Relaxed surfaces of BaNiSi (Pnma)

Miller indices refer to the conventional cell with roughly a = 7.6 Å, b = 4.2 Å, c = 9.4 Å. A slab's termination, or an adsorbate's site, needn't be the most stable one. Unless it was free, the lattice is the bulk crystal's, which may come from another functional.

A (101) slab (8 Ba, 8 Ni and 8 Si atoms), relaxed in RPBE:
24
Lattice="4.1902 0 0 0 12.5428 0 0 0 25.693" pbc="T T F"
Ba 1.048 2.11 8.082
Ba 3.143 8.52 8.139
Si 1.048 5.58 8.444
Si 1.048 11.255 8.866
Ni 3.143 12.128 9.085
Ni 3.143 5.549 9.283
Ni 1.048 6.906 10.284
Ni 1.048 0.326 10.529
Si 3.143 1.219 10.672
Si 3.143 6.838 11.181
Ba 1.048 3.888 11.588
Ba 3.143 10.251 11.715
Ba 1.048 7.087 13.978
Ba 3.143 0.908 14.106
Si 1.048 10.501 14.512
Si 1.048 3.577 15.021
Ni 3.143 4.47 15.164
Ni 3.143 10.432 15.409
Ni 1.048 11.79 16.41
Ni 1.048 5.211 16.608
Si 3.143 6.083 16.828
Si 3.143 11.759 17.249
Ba 3.143 2.686 17.611
Ba 1.048 8.818 17.554

A (101) slab with H added as an adsorbate (16 Ba, 1 H, 16 Ni and 16 Si atoms), relaxed in RPBE with the first 28 atoms held:
49
Lattice="8.3804 0 0 0 12.5428 0 0 0 25.693" pbc="T T F"
Ba 1.048 2.11 6.832
Ba 5.238 2.11 6.832
Ba 3.143 8.52 6.889
Ba 7.333 8.52 6.889
Si 1.048 5.58 7.194
Si 5.238 5.58 7.194
Si 1.048 11.255 7.616
Si 5.238 11.255 7.616
Ni 3.143 12.128 7.835
Ni 7.333 12.128 7.835
Ni 3.143 5.549 8.033
Ni 7.333 5.549 8.033
Ni 1.048 6.906 9.034
Ni 5.238 6.906 9.034
Ni 1.048 0.326 9.279
Ni 5.238 0.326 9.279
Si 3.143 1.219 9.422
Si 7.333 1.219 9.422
Si 3.143 6.838 9.931
Si 7.333 6.838 9.931
Ba 1.048 3.888 10.338
Ba 5.238 3.888 10.338
Ba 3.143 10.251 10.465
Ba 7.333 10.251 10.465
Ba 1.048 7.087 12.728
Ba 5.238 7.087 12.728
Ba 3.143 0.908 12.856
Ba 7.333 0.908 12.856
Si 1.047 10.509 13.255
Si 5.238 10.509 13.255
Si 1.046 3.567 13.791
Si 5.239 3.567 13.791
Ni 3.143 4.463 13.92
Ni 7.333 4.464 13.933
Ni 3.143 10.467 14.116
Ni 7.333 10.467 14.139
Ni 1.031 11.766 15.168
Ni 5.254 11.766 15.168
Ni 1.047 5.22 15.367
Ni 5.238 5.22 15.367
Si 3.143 6.085 15.574
Si 7.333 6.085 15.582
Si 3.143 11.732 16.033
Si 7.333 11.676 16.058
Ba 1.077 8.849 16.335
Ba 5.209 8.849 16.335
Ba 3.143 2.727 16.382
Ba 7.333 2.672 16.365
H 3.143 10.681 17.266

A (101) slab with H added as an adsorbate (16 Ba, 1 H, 16 Ni and 16 Si atoms), relaxed in RPBE with the first 28 atoms held:
49
Lattice="8.3804 0 0 0 12.5428 0 0 0 25.693" pbc="T T F"
Ba 1.048 2.11 6.832
Ba 5.238 2.11 6.832
Ba 3.143 8.52 6.889
Ba 7.333 8.52 6.889
Si 1.048 5.58 7.194
Si 5.238 5.58 7.194
Si 1.048 11.255 7.616
Si 5.238 11.255 7.616
Ni 3.143 12.128 7.835
Ni 7.333 12.128 7.835
Ni 3.143 5.549 8.033
Ni 7.333 5.549 8.033
Ni 1.048 6.906 9.034
Ni 5.238 6.906 9.034
Ni 1.048 0.326 9.279
Ni 5.238 0.326 9.279
Si 3.143 1.219 9.422
Si 7.333 1.219 9.422
Si 3.143 6.838 9.931
Si 7.333 6.838 9.931
Ba 1.048 3.888 10.338
Ba 5.238 3.888 10.338
Ba 3.143 10.251 10.465
Ba 7.333 10.251 10.465
Ba 1.048 7.087 12.728
Ba 5.238 7.087 12.728
Ba 3.143 0.908 12.856
Ba 7.333 0.908 12.856
Si 1.048 10.53 13.286
Si 5.238 10.514 13.276
Si 1.048 3.627 13.716
Si 5.238 3.551 13.772
Ni 3.147 4.448 13.915
Ni 7.328 4.448 13.915
Ni 3.136 10.422 14.166
Ni 7.34 10.422 14.166
H 1.048 1.027 14.959
Ni 1.048 11.981 15.144
Ni 5.238 11.772 15.177
Ni 1.048 5.195 15.355
Ni 5.238 5.173 15.36
Si 3.147 6.028 15.602
Si 7.328 6.028 15.602
Si 3.15 11.667 16.039
Si 7.326 11.667 16.039
Ba 3.099 2.572 16.317
Ba 7.376 2.572 16.317
Ba 1.048 8.803 16.302
Ba 5.238 8.768 16.343

A (101) slab with H added as an adsorbate (16 Ba, 1 H, 16 Ni and 16 Si atoms), relaxed in RPBE with the first 28 atoms held:
49
Lattice="8.3804 0 0 0 12.5428 0 0 0 25.693" pbc="T T F"
Ba 1.048 2.11 6.832
Ba 5.238 2.11 6.832
Ba 3.143 8.52 6.889
Ba 7.333 8.52 6.889
Si 1.048 5.58 7.194
Si 5.238 5.58 7.194
Si 1.048 11.255 7.616
Si 5.238 11.255 7.616
Ni 3.143 12.128 7.835
Ni 7.333 12.128 7.835
Ni 3.143 5.549 8.033
Ni 7.333 5.549 8.033
Ni 1.048 6.906 9.034
Ni 5.238 6.906 9.034
Ni 1.048 0.326 9.279
Ni 5.238 0.326 9.279
Si 3.143 1.219 9.422
Si 7.333 1.219 9.422
Si 3.143 6.838 9.931
Si 7.333 6.838 9.931
Ba 1.048 3.888 10.338
Ba 5.238 3.888 10.338
Ba 3.143 10.251 10.465
Ba 7.333 10.251 10.465
Ba 1.048 7.087 12.728
Ba 5.238 7.087 12.728
Ba 3.143 0.908 12.856
Ba 7.333 0.908 12.856
Si 1.048 10.497 13.264
Si 5.238 10.508 13.261
Si 1.048 3.605 13.796
Si 5.238 3.592 13.78
Ni 3.138 4.482 13.905
Ni 7.338 4.482 13.905
Ni 3.142 10.422 14.162
Ni 7.333 10.422 14.162
Ni 1.048 11.782 15.164
Ni 5.238 11.777 15.164
Ni 5.238 5.253 15.32
Si 3.141 6.085 15.545
Si 7.334 6.085 15.545
Ni 1.048 5.099 15.579
Si 3.143 11.751 16.005
Si 7.333 11.751 16.005
Ba 1.048 8.833 16.315
Ba 5.238 8.831 16.32
Ba 3.116 2.659 16.384
Ba 7.36 2.659 16.384
H 1.048 4.327 16.985

A (101) slab with CO added as an adsorbate (16 Ba, 1 C, 16 Ni, 1 O and 16 Si atoms), relaxed in RPBE with the first 28 atoms held:
50
Lattice="8.3804 0 0 0 12.5428 0 0 0 25.693" pbc="T T F"
Ba 1.048 2.11 6.832
Ba 5.238 2.11 6.832
Ba 3.143 8.52 6.889
Ba 7.333 8.52 6.889
Si 1.048 5.58 7.194
Si 5.238 5.58 7.194
Si 1.048 11.255 7.616
Si 5.238 11.255 7.616
Ni 3.143 12.128 7.835
Ni 7.333 12.128 7.835
Ni 3.143 5.549 8.033
Ni 7.333 5.549 8.033
Ni 1.048 6.906 9.034
Ni 5.238 6.906 9.034
Ni 1.048 0.326 9.279
Ni 5.238 0.326 9.279
Si 3.143 1.219 9.422
Si 7.333 1.219 9.422
Si 3.143 6.838 9.931
Si 7.333 6.838 9.931
Ba 1.048 3.888 10.338
Ba 5.238 3.888 10.338
Ba 3.143 10.251 10.465
Ba 7.333 10.251 10.465
Ba 1.048 7.087 12.728
Ba 5.238 7.087 12.728
Ba 3.143 0.908 12.856
Ba 7.333 0.908 12.856
Si 1.075 10.513 13.24
Si 5.26 10.548 13.304
Si 0.943 3.593 13.739
Si 5.137 3.585 13.737
Ni 3.049 4.432 13.924
Ni 7.237 4.425 13.953
Ni 7.363 10.373 14.14
Ni 3.168 10.493 14.184
Ni 1.052 11.77 15.14
Ni 0.956 5.246 15.312
Ni 5.142 5.207 15.332
Ni 5.404 11.845 15.296
Si 7.24 6.019 15.606
Si 3.063 6.063 15.56
Si 7.451 11.515 16.109
Si 3.086 11.787 16.071
Ba 1.055 8.78 16.334
Ba 5.209 8.804 16.312
Ba 6.861 2.392 16.418
C 4.484 0.395 16.515
Ba 2.672 2.732 16.547
O 4.727 1.334 17.397

A (101) slab with CO added as an adsorbate (16 Ba, 1 C, 16 Ni, 1 O and 16 Si atoms), relaxed in RPBE with the first 28 atoms held:
50
Lattice="8.3804 0 0 0 12.5428 0 0 0 25.693" pbc="T T F"
Ba 1.048 2.11 6.832
Ba 5.238 2.11 6.832
Ba 3.143 8.52 6.889
Ba 7.333 8.52 6.889
Si 1.048 5.58 7.194
Si 5.238 5.58 7.194
Si 1.048 11.255 7.616
Si 5.238 11.255 7.616
Ni 3.143 12.128 7.835
Ni 7.333 12.128 7.835
Ni 3.143 5.549 8.033
Ni 7.333 5.549 8.033
Ni 1.048 6.906 9.034
Ni 5.238 6.906 9.034
Ni 1.048 0.326 9.279
Ni 5.238 0.326 9.279
Si 3.143 1.219 9.422
Si 7.333 1.219 9.422
Si 3.143 6.838 9.931
Si 7.333 6.838 9.931
Ba 1.048 3.888 10.338
Ba 5.238 3.888 10.338
Ba 3.143 10.251 10.465
Ba 7.333 10.251 10.465
Ba 1.048 7.087 12.728
Ba 5.238 7.087 12.728
Ba 3.143 0.908 12.856
Ba 7.333 0.908 12.856
Si 1.048 10.509 13.24
Si 5.238 10.523 13.235
Si 1.049 3.592 13.812
Si 5.239 3.573 13.835
Ni 3.128 4.472 13.936
Ni 7.35 4.472 13.936
Ni 3.143 10.429 14.128
Ni 7.333 10.428 14.128
Ni 5.238 11.782 15.145
Ni 1.048 11.772 15.151
Ni 5.239 5.253 15.33
Si 3.164 6.17 15.459
Si 7.314 6.17 15.459
Ni 1.049 5.141 15.665
Si 3.142 11.715 15.997
Si 7.334 11.714 15.997
Ba 1.048 8.809 16.302
Ba 5.239 8.853 16.324
Ba 3.147 2.59 16.393
Ba 7.334 2.589 16.394
C 1.05 4.608 17.329
O 1.052 4.391 18.512

A (101) slab (16 Ba, 16 Ni and 16 Si atoms), relaxed in RPBE with the first 28 atoms held:
48
Lattice="8.3804 0 0 0 12.5428 0 0 0 25.693" pbc="T T F"
Ba 1.048 2.11 6.832
Ba 5.238 2.11 6.832
Ba 3.143 8.52 6.889
Ba 7.333 8.52 6.889
Si 1.048 5.58 7.194
Si 5.238 5.58 7.194
Si 1.048 11.255 7.616
Si 5.238 11.255 7.616
Ni 3.143 12.128 7.835
Ni 7.333 12.128 7.835
Ni 3.143 5.549 8.033
Ni 7.333 5.549 8.033
Ni 1.048 6.906 9.034
Ni 5.238 6.906 9.034
Ni 1.048 0.326 9.279
Ni 5.238 0.326 9.279
Si 3.143 1.219 9.422
Si 7.333 1.219 9.422
Si 3.143 6.838 9.931
Si 7.333 6.838 9.931
Ba 1.048 3.888 10.338
Ba 5.238 3.888 10.338
Ba 3.143 10.251 10.465
Ba 7.333 10.251 10.465
Ba 1.048 7.087 12.728
Ba 5.238 7.087 12.728
Ba 3.143 0.908 12.856
Ba 7.333 0.908 12.856
Si 1.042 10.504 13.26
Si 5.233 10.503 13.258
Si 1.034 3.581 13.773
Si 5.224 3.58 13.776
Ni 3.13 4.467 13.918
Ni 7.32 4.468 13.915
Ni 3.137 10.436 14.158
Ni 7.327 10.439 14.16
Ni 1.042 11.782 15.164
Ni 5.229 11.78 15.16
Ni 1.033 5.213 15.364
Ni 5.224 5.214 15.365
Si 3.129 6.073 15.585
Si 7.32 6.076 15.582
Si 3.138 11.756 16.007
Si 7.325 11.764 16.006
Ba 1.029 8.828 16.307
Ba 5.224 8.826 16.309
Ba 3.107 2.678 16.356
Ba 7.316 2.693 16.361
